Relaxed structures from a DFT study of these cases:
- HfCl4 adsorbed on a full inhibitor layer of aniline (bound by aniline → C6H6N* + ½ H2; 4.5 per nm²) on bare TiN(100)
- the reaction HfCl4 → HfCl3* + Cl* at a full inhibitor layer of aniline (bound by aniline → C6H6N* + ½ H2; 4.5 per nm²) on bare TiN(100)
- the reaction [C6H6N]* + HfCl4 → Cl* + [C6H6N]HfCl3 at a full inhibitor layer of aniline (bound by aniline → C6H6N* + ½ H2; 4.5 per nm²) on bare TiN(100)
- HfCl4 adsorbed on a full inhibitor layer of aniline (bound by aniline → C6H6N* + ½ H2; 4.5 per nm²), less one molecule per cell, on bare TiN(100)
- the reaction HfCl4 → HfCl3* + Cl* at a full inhibitor layer of aniline (bound by aniline → C6H6N* + ½ H2; 4.5 per nm²), less one molecule per cell, on bare TiN(100)
- the reaction [C6H5N]H* + HfCl4 → [C6H5N]HfCl3* + HCl at a full inhibitor layer of aniline (bound by aniline → C6H6N* + ½ H2; 4.5 per nm²), less one molecule per cell, on bare TiN(100)

They can include metastable forms and reference structures, such as a clean host or a free molecule. Learned potentials proposed many of the starting structures, and made any amorphous part.

A slab (C42H42N87Ti80), relaxed in r2SCAN+rVV10 with the first 80 atoms held:
251
Lattice="13.3585 0 0 0 13.3585 0 0 0 27.5" pbc="T T F"
N 0 0 6
N 6.679 0 6
Ti 4.676 0.668 6
Ti 11.355 0.668 6
N 2.672 1.336 6
N 9.351 1.336 6
Ti 0.668 2.004 6
Ti 7.347 2.004 6
N 5.343 2.672 6
N 12.023 2.672 6
Ti 3.34 3.34 6
Ti 10.019 3.34 6
N 1.336 4.008 6
N 8.015 4.008 6
Ti 6.011 4.676 6
Ti 12.691 4.676 6
N 4.008 5.343 6
N 10.687 5.343 6
Ti 2.004 6.011 6
Ti 8.683 6.011 6
N 0 6.679 6
N 6.679 6.679 6
Ti 4.676 7.347 6
Ti 11.355 7.347 6
N 2.672 8.015 6
N 9.351 8.015 6
Ti 0.668 8.683 6
Ti 7.347 8.683 6
N 5.343 9.351 6
N 12.023 9.351 6
Ti 3.34 10.019 6
Ti 10.019 10.019 6
N 1.336 10.687 6
N 8.015 10.687 6
Ti 6.011 11.355 6
Ti 12.691 11.355 6
N 4.008 12.023 6
N 10.687 12.023 6
Ti 2.004 12.691 6
Ti 8.683 12.691 6
Ti 0 0 8.112
Ti 6.679 0 8.112
N 4.676 0.668 8.112
N 11.355 0.668 8.112
Ti 2.672 1.336 8.112
Ti 9.351 1.336 8.112
N 0.668 2.004 8.112
N 7.347 2.004 8.112
Ti 5.343 2.672 8.112
Ti 12.023 2.672 8.112
N 3.34 3.34 8.112
N 10.019 3.34 8.112
Ti 1.336 4.008 8.112
Ti 8.015 4.008 8.112
N 6.011 4.676 8.112
N 12.691 4.676 8.112
Ti 4.008 5.343 8.112
Ti 10.687 5.343 8.112
N 2.004 6.011 8.112
N 8.683 6.011 8.112
Ti 0 6.679 8.112
Ti 6.679 6.679 8.112
N 4.676 7.347 8.112
N 11.355 7.347 8.112
Ti 2.672 8.015 8.112
Ti 9.351 8.015 8.112
N 0.668 8.683 8.112
N 7.347 8.683 8.112
Ti 5.343 9.351 8.112
Ti 12.023 9.351 8.112
N 3.34 10.019 8.112
N 10.019 10.019 8.112
Ti 1.336 10.687 8.112
Ti 8.015 10.687 8.112
N 6.011 11.355 8.112
N 12.691 11.355 8.112
Ti 4.008 12.023 8.112
Ti 10.687 12.023 8.112
N 2.004 12.691 8.112
N 8.683 12.691 8.112
N 13.354 0.007 10.241
Ti 4.685 0.656 10.227
Ti 11.341 0.667 10.236
N 2.677 1.332 10.245
N 9.351 1.331 10.241
Ti 0.687 2.027 10.212
Ti 7.362 1.989 10.236
N 5.343 2.677 10.241
N 12.019 2.679 10.238
Ti 3.316 3.346 10.226
Ti 9.987 3.355 10.223
Ti 6.056 4.692 10.229
Ti 12.725 4.69 10.219
N 4.01 5.345 10.245
N 10.688 5.344 10.243
Ti 1.968 6.011 10.227
Ti 8.647 6.008 10.225
Ti 4.704 7.337 10.227
Ti 11.384 7.333 10.223
N 2.681 8.009 10.247
N 9.359 8.01 10.242
Ti 0.675 8.675 10.224
Ti 7.349 8.678 10.236
N 5.338 9.359 10.243
N 12.015 9.352 10.237
Ti 3.307 10.031 10.235
Ti 9.982 10.037 10.221
Ti 12.729 11.338 10.217
Ti 6.054 11.365 10.234
N 4.014 12.02 10.25
N 10.687 12.023 10.245
Ti 1.993 12.684 10.224
Ti 8.645 12.688 10.223
N 6.672 0.004 10.261
N 1.339 4.013 10.253
N 8.016 4.001 10.259
N 0.001 6.684 10.256
N 6.681 6.686 10.263
N 1.337 10.682 10.253
N 8.015 10.682 10.255
Ti 5.352 2.66 12.219
Ti 12.042 2.664 12.218
Ti 10.697 5.338 12.244
Ti 4.012 5.351 12.236
Ti 9.35 8.023 12.225
Ti 5.359 9.344 12.227
Ti 12.035 9.357 12.224
Ti 10.69 12.03 12.229
Ti 13.353 13.35 12.233
N 4.642 0.671 12.325
Ti 9.349 1.33 12.274
Ti 2.645 1.355 12.279
N 0.655 1.999 12.288
N 7.341 1.987 12.312
N 3.364 3.344 12.338
N 10.041 3.348 12.309
N 6.017 4.675 12.34
N 12.675 4.678 12.324
N 8.705 6.015 12.336
N 4.662 7.352 12.345
N 11.342 7.362 12.332
Ti 2.664 8.02 12.251
N 0.669 8.672 12.302
N 7.357 8.682 12.342
N 10.036 10.019 12.341
N 6.007 11.354 12.34
Ti 3.986 12.029 12.25
N 2 12.694 12.333
N 8.69 12.698 12.326
N 11.363 0.67 12.385
N 2.019 6.019 12.351
N 3.35 10.025 12.353
N 12.676 11.365 12.351
Ti 1.371 4.028 12.484
Ti 8.039 4.001 12.497
Ti 6.665 6.667 12.526
Ti 13.325 6.688 12.517
Ti 1.338 10.681 12.497
Ti 6.65 13.344 12.516
Ti 8.054 10.684 12.554
H 10.076 2.073 14.16
H 4.84 4.801 14.411
H 10.635 6.146 14.359
H 3.205 8.866 14.382
N 6.46 0.122 14.494
H 3.06 1.865 14.533
N 1.277 3.84 14.462
N 8.031 3.784 14.481
N 13.279 6.689 14.502
N 6.678 6.766 14.522
N 1.127 10.547 14.471
N 8.082 10.782 14.508
H 9.972 8.867 14.669
H 6.931 0.971 14.801
H 0.645 4.539 14.844
H 5.354 11.057 14.778
H 0.412 11.177 14.821
H 7.569 11.633 14.756
C 2.074 1.608 14.935
H 7.4 4.432 14.946
H 0.801 7.009 14.904
H 7.342 7.458 14.865
C 9.39 1.824 14.966
C 1.119 2.637 15.094
C 8.413 2.785 15.328
C 11.139 5.786 15.255
C 2.572 8.761 15.262
H 2.605 12.928 15.334
C 5.054 5.173 15.408
C 1.499 9.661 15.44
H 10.446 0.033 15.468
C 1.858 0.341 15.467
C 12.489 6.129 15.473
C 5.031 11.784 15.517
C 5.545 13.095 15.456
C 6.035 6.176 15.58
C 9.506 9.136 15.616
C 8.525 10.148 15.643
C 9.691 0.744 15.789
C 13.325 2.35 15.855
H 12.585 3.13 16.005
H 9.323 5.028 16.062
H 3.833 7.269 16.13
C 0.704 0.07 16.192
H 3.626 3.859 16.301
C 10.367 5.217 16.259
C 2.984 7.919 16.289
C 13.132 1.091 16.396
H 5.471 1.665 16.408
C 5.138 0.635 16.464
C 4.392 4.605 16.487
C 7.854 2.656 16.619
C 4.259 11.373 16.601
H 0.567 12.456 16.648
H 10.746 7.807 16.744
C 0.83 9.619 16.684
H 3.931 10.344 16.656
C 13.014 5.853 16.756
C 9.966 8.555 16.792
H 13.325 10.26 16.834
C 6.338 6.547 16.91
C 8.012 10.519 16.905
H 7.253 11.291 16.949
C 9.067 0.595 17.018
H 12.24 0.903 16.985
H 7.139 3.404 16.953
H 0.693 6.101 16.951
H 7.094 7.31 17.08
C 8.174 1.585 17.434
C 4.353 0.221 17.525
C 10.908 4.939 17.507
C 2.345 7.935 17.522
C 3.926 12.257 17.617
H 9.285 13.102 17.65
C 12.241 5.272 17.745
C 1.256 8.788 17.703
C 4.697 4.996 17.786
C 5.68 5.968 17.981
C 9.443 8.929 18.024
C 8.457 9.914 18.067
H 4.063 0.942 18.282
H 10.298 4.487 18.279
H 2.685 7.287 18.319
H 7.7 1.504 18.406
H 3.324 11.925 18.454
H 4.178 4.557 18.629
H 0.719 8.792 18.646
H 12.689 5.069 18.712
H 9.803 8.463 18.933
H 5.931 6.288 18.987
H 8.03 10.218 19.016

A slab (C42Cl4H42HfN87Ti80), relaxed in r2SCAN+rVV10 with the first 80 atoms held:
256
Lattice="13.3585 0 0 0 13.3585 0 0 0 30" pbc="T T F"
N 0 0 6
N 6.679 0 6
Ti 4.676 0.668 6
Ti 11.355 0.668 6
N 2.672 1.336 6
N 9.351 1.336 6
Ti 0.668 2.004 6
Ti 7.347 2.004 6
N 5.343 2.672 6
N 12.023 2.672 6
Ti 3.34 3.34 6
Ti 10.019 3.34 6
N 1.336 4.008 6
N 8.015 4.008 6
Ti 6.011 4.676 6
Ti 12.691 4.676 6
N 4.008 5.343 6
N 10.687 5.343 6
Ti 2.004 6.011 6
Ti 8.683 6.011 6
N 0 6.679 6
N 6.679 6.679 6
Ti 4.676 7.347 6
Ti 11.355 7.347 6
N 2.672 8.015 6
N 9.351 8.015 6
Ti 0.668 8.683 6
Ti 7.347 8.683 6
N 5.343 9.351 6
N 12.023 9.351 6
Ti 3.34 10.019 6
Ti 10.019 10.019 6
N 1.336 10.687 6
N 8.015 10.687 6
Ti 6.011 11.355 6
Ti 12.691 11.355 6
N 4.008 12.023 6
N 10.687 12.023 6
Ti 2.004 12.691 6
Ti 8.683 12.691 6
Ti 0 0 8.112
Ti 6.679 0 8.112
N 4.676 0.668 8.112
N 11.355 0.668 8.112
Ti 2.672 1.336 8.112
Ti 9.351 1.336 8.112
N 0.668 2.004 8.112
N 7.347 2.004 8.112
Ti 5.343 2.672 8.112
Ti 12.023 2.672 8.112
N 3.34 3.34 8.112
N 10.019 3.34 8.112
Ti 1.336 4.008 8.112
Ti 8.015 4.008 8.112
N 6.011 4.676 8.112
N 12.691 4.676 8.112
Ti 4.008 5.343 8.112
Ti 10.687 5.343 8.112
N 2.004 6.011 8.112
N 8.683 6.011 8.112
Ti 0 6.679 8.112
Ti 6.679 6.679 8.112
N 4.676 7.347 8.112
N 11.355 7.347 8.112
Ti 2.672 8.015 8.112
Ti 9.351 8.015 8.112
N 0.668 8.683 8.112
N 7.347 8.683 8.112
Ti 5.343 9.351 8.112
Ti 12.023 9.351 8.112
N 3.34 10.019 8.112
N 10.019 10.019 8.112
Ti 1.336 10.687 8.112
Ti 8.015 10.687 8.112
N 6.011 11.355 8.112
N 12.691 11.355 8.112
Ti 4.008 12.023 8.112
Ti 10.687 12.023 8.112
N 2.004 12.691 8.112
N 8.683 12.691 8.112
N 13.357 0.008 10.238
Ti 4.708 0.651 10.219
Ti 11.349 0.659 10.234
N 2.68 1.329 10.24
N 9.352 1.33 10.24
Ti 0.683 2.033 10.217
Ti 7.351 1.997 10.225
N 5.338 2.677 10.237
N 12.019 2.674 10.237
Ti 3.316 3.357 10.221
Ti 9.997 3.367 10.218
N 1.338 4.008 10.25
Ti 6.044 4.688 10.232
Ti 12.715 4.691 10.225
N 10.685 5.342 10.247
N 4.005 5.352 10.247
Ti 1.968 5.997 10.226
N 0.005 6.689 10.247
Ti 11.37 7.314 10.218
Ti 4.704 7.353 10.245
N 2.68 8.011 10.247
Ti 0.679 8.694 10.213
N 12.013 9.349 10.231
Ti 3.328 10.034 10.231
Ti 9.978 10.018 10.225
N 1.341 10.686 10.248
Ti 6.042 11.339 10.238
Ti 12.724 11.346 10.207
N 4.014 12.022 10.246
N 10.684 12.019 10.239
Ti 1.988 12.668 10.216
Ti 8.636 12.683 10.214
N 6.673 13.355 10.247
N 8.015 4.008 10.255
N 6.682 6.684 10.265
N 9.352 8.01 10.258
Ti 7.337 8.68 10.254
N 5.339 9.354 10.276
N 8.012 10.68 10.258
Ti 8.671 6.023 10.393
Ti 2.67 1.348 12.223
Ti 9.355 1.321 12.242
Ti 12.027 2.645 12.222
Ti 5.341 2.665 12.214
Ti 2.679 8.041 12.24
Ti 12.035 9.351 12.203
Ti 3.995 12.021 12.239
Ti 10.699 12.016 12.243
Ti 13.35 13.357 12.233
N 4.661 0.672 12.35
N 0.666 1.995 12.33
N 7.334 1.993 12.311
N 3.349 3.328 12.349
N 10.025 3.312 12.297
N 6 4.656 12.322
N 12.704 4.669 12.268
Ti 3.98 5.338 12.25
Ti 10.743 5.308 12.317
N 4.648 7.344 12.346
N 11.379 7.346 12.277
Ti 9.375 8.061 12.338
N 0.679 8.702 12.275
N 7.346 8.692 12.342
N 3.316 10.037 12.336
N 10.042 10.042 12.305
N 6.003 11.356 12.307
N 12.672 11.351 12.312
N 2.009 12.708 12.342
N 8.685 12.71 12.308
N 11.359 0.664 12.389
Ti 8.012 3.944 12.398
N 2.005 6.021 12.356
Ti 6.628 6.658 12.413
Ti 5.347 9.353 12.426
Ti 1.317 3.979 12.546
Ti 0.033 6.728 12.516
Ti 8.03 10.727 12.498
Ti 6.638 0.039 12.577
N 8.703 6.002 12.555
Ti 1.325 10.709 12.553
H 4.841 4.683 14.238
H 9.994 2.288 14.405
H 10.285 12.436 14.354
N 6.651 0.003 14.497
N 1.12 3.96 14.487
N 13.268 6.949 14.452
N 1.015 10.728 14.482
N 8.135 10.798 14.47
H 1.709 1.326 14.65
N 7.861 3.917 14.591
N 6.644 6.674 14.615
H 12.297 6.752 14.688
H 2.493 7.72 14.678
H 0.058 10.437 14.669
H 7.364 12.641 14.666
H 6.867 4.05 14.789
H 0.878 4.917 14.752
Cl 10.957 4.907 14.795
Hf 8.685 5.951 14.769
H 6.682 7.69 14.779
Cl 9.797 8.163 14.784
Cl 5.251 9.44 14.804
H 3.517 11.609 14.834
H 4.506 1.583 14.889
H 7.309 10.332 14.854
C 4.786 5.153 15.216
C 10.236 11.771 15.219
C 9.5 2.249 15.371
C 9.072 11.011 15.443
C 1.189 1.744 15.509
C 0.856 3.11 15.537
C 5.682 6.172 15.543
C 8.366 3.028 15.59
C 0.578 7.293 15.605
C 1.928 7.674 15.609
C 6.109 0.386 15.702
C 1.637 10.981 15.681
C 2.949 11.46 15.748
C 4.984 1.222 15.798
H 3.223 3.853 15.853
H 12.107 12.48 15.994
H 11.05 1.066 16.246
C 3.914 4.624 16.16
C 11.215 11.894 16.196
C 10.123 1.592 16.423
C 0.92 0.919 16.591
H 1.22 13.24 16.552
C 0.262 3.606 16.717
H 3.596 8.336 16.749
C 8.904 10.459 16.731
H 0.021 4.662 16.772
C 13.261 7.247 16.843
C 2.571 7.996 16.789
H 13.317 10.335 16.848
H 7.565 12.65 16.849
C 7.806 3.048 16.87
C 5.665 6.655 16.856
H 12.209 6.975 16.856
H 8.006 9.881 16.93
C 0.952 10.763 16.888
C 6.677 13.269 16.9
C 4.443 1.534 17.037
C 3.554 11.691 16.969
H 4.581 12.02 16.991
H 3.543 2.131 17.091
H 6.915 3.641 17.053
H 6.347 7.449 17.131
Cl 8.814 6.107 17.168
C 11.041 11.315 17.445
C 3.939 5.08 17.466
C 0.305 1.42 17.733
C 9.594 1.661 17.704
C 9.866 10.613 17.709
C 13.346 2.775 17.788
C 4.824 6.098 17.805
C 8.422 2.38 17.913
C 0.571 7.517 18.026
C 1.91 7.889 18.007
C 6.144 0.249 18.13
C 1.545 11.04 18.105
C 5.018 1.062 18.211
H 3.263 4.664 18.203
H 11.801 11.428 18.208
C 2.855 11.505 18.157
H 10.093 1.161 18.525
H 0.103 0.765 18.572
H 12.875 3.191 18.671
H 9.708 10.167 18.684
H 4.848 6.482 18.818
H 7.986 2.436 18.903
H 2.428 8.131 18.927
H 0.033 7.452 18.965
H 0.993 10.855 19.021
H 6.615 13.231 19.032
H 3.335 11.712 19.106
H 4.582 1.314 19.17

A slab (C42Cl3H41HfN87Ti80), relaxed in r2SCAN+rVV10 with the first 80 atoms held:
254
Lattice="13.3585 0 0 0 13.3585 0 0 0 30" pbc="T T F"
N 0 0 6
N 6.679 0 6
Ti 4.676 0.668 6
Ti 11.355 0.668 6
N 2.672 1.336 6
N 9.351 1.336 6
Ti 0.668 2.004 6
Ti 7.347 2.004 6
N 5.343 2.672 6
N 12.023 2.672 6
Ti 3.34 3.34 6
Ti 10.019 3.34 6
N 1.336 4.008 6
N 8.015 4.008 6
Ti 6.011 4.676 6
Ti 12.691 4.676 6
N 4.008 5.343 6
N 10.687 5.343 6
Ti 2.004 6.011 6
Ti 8.683 6.011 6
N 0 6.679 6
N 6.679 6.679 6
Ti 4.676 7.347 6
Ti 11.355 7.347 6
N 2.672 8.015 6
N 9.351 8.015 6
Ti 0.668 8.683 6
Ti 7.347 8.683 6
N 5.343 9.351 6
N 12.023 9.351 6
Ti 3.34 10.019 6
Ti 10.019 10.019 6
N 1.336 10.687 6
N 8.015 10.687 6
Ti 6.011 11.355 6
Ti 12.691 11.355 6
N 4.008 12.023 6
N 10.687 12.023 6
Ti 2.004 12.691 6
Ti 8.683 12.691 6
Ti 0 0 8.112
Ti 6.679 0 8.112
N 4.676 0.668 8.112
N 11.355 0.668 8.112
Ti 2.672 1.336 8.112
Ti 9.351 1.336 8.112
N 0.668 2.004 8.112
N 7.347 2.004 8.112
Ti 5.343 2.672 8.112
Ti 12.023 2.672 8.112
N 3.34 3.34 8.112
N 10.019 3.34 8.112
Ti 1.336 4.008 8.112
Ti 8.015 4.008 8.112
N 6.011 4.676 8.112
N 12.691 4.676 8.112
Ti 4.008 5.343 8.112
Ti 10.687 5.343 8.112
N 2.004 6.011 8.112
N 8.683 6.011 8.112
Ti 0 6.679 8.112
Ti 6.679 6.679 8.112
N 4.676 7.347 8.112
N 11.355 7.347 8.112
Ti 2.672 8.015 8.112
Ti 9.351 8.015 8.112
N 0.668 8.683 8.112
N 7.347 8.683 8.112
Ti 5.343 9.351 8.112
Ti 12.023 9.351 8.112
N 3.34 10.019 8.112
N 10.019 10.019 8.112
Ti 1.336 10.687 8.112
Ti 8.015 10.687 8.112
N 6.011 11.355 8.112
N 12.691 11.355 8.112
Ti 4.008 12.023 8.112
Ti 10.687 12.023 8.112
N 2.004 12.691 8.112
N 8.683 12.691 8.112
Ti 4.69 0.66 10.23
Ti 11.349 0.653 10.241
N 9.353 1.333 10.239
Ti 0.688 2.031 10.214
Ti 7.352 1.986 10.237
N 5.34 2.679 10.244
N 12.012 2.673 10.241
Ti 3.308 3.345 10.229
Ti 9.985 3.366 10.232
Ti 6.055 4.689 10.237
Ti 12.72 4.677 10.216
N 4.009 5.341 10.244
N 10.685 5.345 10.245
Ti 1.967 5.993 10.229
Ti 8.646 6 10.219
N 0 6.685 10.248
Ti 4.693 7.336 10.217
Ti 11.376 7.329 10.224
N 2.676 8.004 10.237
N 9.357 8.012 10.242
Ti 0.678 8.689 10.232
Ti 7.348 8.677 10.22
N 12.02 9.349 10.24
N 5.338 9.361 10.241
Ti 3.308 10.031 10.222
Ti 9.996 10.049 10.221
Ti 12.727 11.342 10.227
Ti 6.051 11.373 10.236
N 4.013 12.023 10.248
N 10.691 12.024 10.243
Ti 1.991 12.685 10.237
Ti 8.652 12.681 10.221
N 0 0.008 10.251
N 6.677 0.002 10.26
N 2.679 1.332 10.256
N 1.334 4.01 10.254
N 8.013 3.999 10.26
N 6.677 6.684 10.259
N 1.338 10.687 10.258
N 8.015 10.682 10.254
Ti 9.347 1.333 12.24
Ti 5.361 2.655 12.225
Ti 12.018 2.665 12.224
Ti 3.986 5.344 12.231
Ti 2.662 8.031 12.232
Ti 9.353 8.015 12.225
Ti 5.35 9.344 12.217
Ti 12.04 9.327 12.234
Ti 3.985 12.038 12.244
N 4.657 0.674 12.332
Ti 2.671 1.374 12.3
N 0.655 2.002 12.279
N 7.342 1.984 12.323
N 10.028 3.337 12.346
N 3.344 3.358 12.327
N 12.672 4.673 12.309
Ti 10.685 5.37 12.266
N 8.693 6.019 12.317
N 4.647 7.349 12.317
N 11.349 7.361 12.3
N 0.673 8.673 12.347
N 7.353 8.688 12.303
N 3.36 10.014 12.329
N 10.033 9.996 12.3
Ti 10.694 12.043 12.259
N 8.705 12.69 12.322
Ti 0.006 13.356 12.252
N 11.361 0.674 12.391
N 6.004 4.686 12.358
N 2.011 6.001 12.361
Ti 0.023 6.637 12.373
N 6.012 11.35 12.359
N 12.689 11.357 12.353
N 2.002 12.705 12.361
Ti 8.035 3.996 12.524
Ti 6.661 6.688 12.501
Ti 1.357 10.672 12.531
Ti 8.055 10.676 12.509
Ti 1.296 4.005 12.615
Ti 6.657 13.33 12.565
H 10.803 10.984 14.098
H 3.079 8.494 14.342
H 9.627 1.77 14.38
N 6.63 0.094 14.532
N 1.079 3.717 14.524
N 7.986 3.913 14.485
N 6.65 7.055 14.465
N 1.441 10.647 14.505
N 8.185 10.655 14.494
H 11.229 5 14.594
N 0.053 6.506 14.598
H 5.206 11.162 14.621
H 3.58 2.913 14.748
H 5.289 4.776 14.668
H 7.176 7.9 14.675
H 7.178 0.905 14.821
H 7.396 4.664 14.835
H 0.723 7.245 14.833
C 1.5 2.45 14.924
C 11.064 6.023 14.946
H 1.089 11.522 14.882
C 2.87 2.133 14.99
C 12.133 6.931 15.003
H 7.281 10.546 14.952
C 10.448 11.33 15.063
C 0.592 1.454 15.345
H 12.888 1.66 15.307
C 2.62 8.668 15.314
C 9.228 2.013 15.362
C 9.108 11.069 15.412
C 8.436 3.159 15.539
H 9.03 5.64 15.473
C 9.832 6.357 15.504
C 1.847 9.828 15.526
H 4.371 0.769 15.636
C 3.312 0.941 15.555
C 5.414 5.306 15.609
C 6.106 6.535 15.612
C 11.921 8.197 15.551
H 12.758 8.883 15.638
C 5.429 11.6 15.59
H 12.433 11.734 15.674
C 6.164 12.803 15.651
C 1.051 0.302 15.964
C 11.41 11.639 16.012
C 2.411 0.026 16.074
C 9.66 7.582 16.122
H 10.266 0.382 16.243
Hf 0.29 4.87 16.161
H 3.574 6.945 16.157
C 10.713 8.489 16.153
C 9.648 1.245 16.432
C 2.987 7.832 16.363
H 0.323 12.997 16.412
H 8.73 7.814 16.622
H 2.766 12.489 16.566
H 10.607 9.408 16.704
H 4.452 10.028 16.665
C 4.997 10.961 16.746
Cl 11.876 3.493 16.805
H 4.491 3.765 16.763
C 4.979 4.729 16.791
C 8.787 11.188 16.785
C 6.375 0.001 16.929
C 8.136 3.522 16.871
C 6.246 7.193 16.851
H 6.699 8.18 16.873
C 1.498 10.111 16.866
H 6.901 0.945 17.004
H 7.562 4.422 17.052
H 0.895 10.987 17.074
H 7.773 10.979 17.106
C 11.078 11.749 17.354
Cl 1.992 4.052 17.567
C 9.317 1.603 17.732
C 2.633 8.14 17.668
C 9.748 11.519 17.722
Cl 13.197 6.537 17.846
C 8.573 2.759 17.94
C 1.894 9.293 17.908
C 5.167 5.372 18.009
C 5.79 6.616 18.024
C 5.241 11.515 17.998
H 11.826 11.989 18.1
C 5.917 12.732 18.073
H 2.903 7.472 18.475
H 9.662 1.005 18.566
H 9.46 11.582 18.766
H 8.331 3.08 18.947
H 4.812 4.917 18.925
H 1.593 9.543 18.919
H 4.889 11.016 18.893
H 5.916 7.15 18.959
H 6.096 13.197 19.036
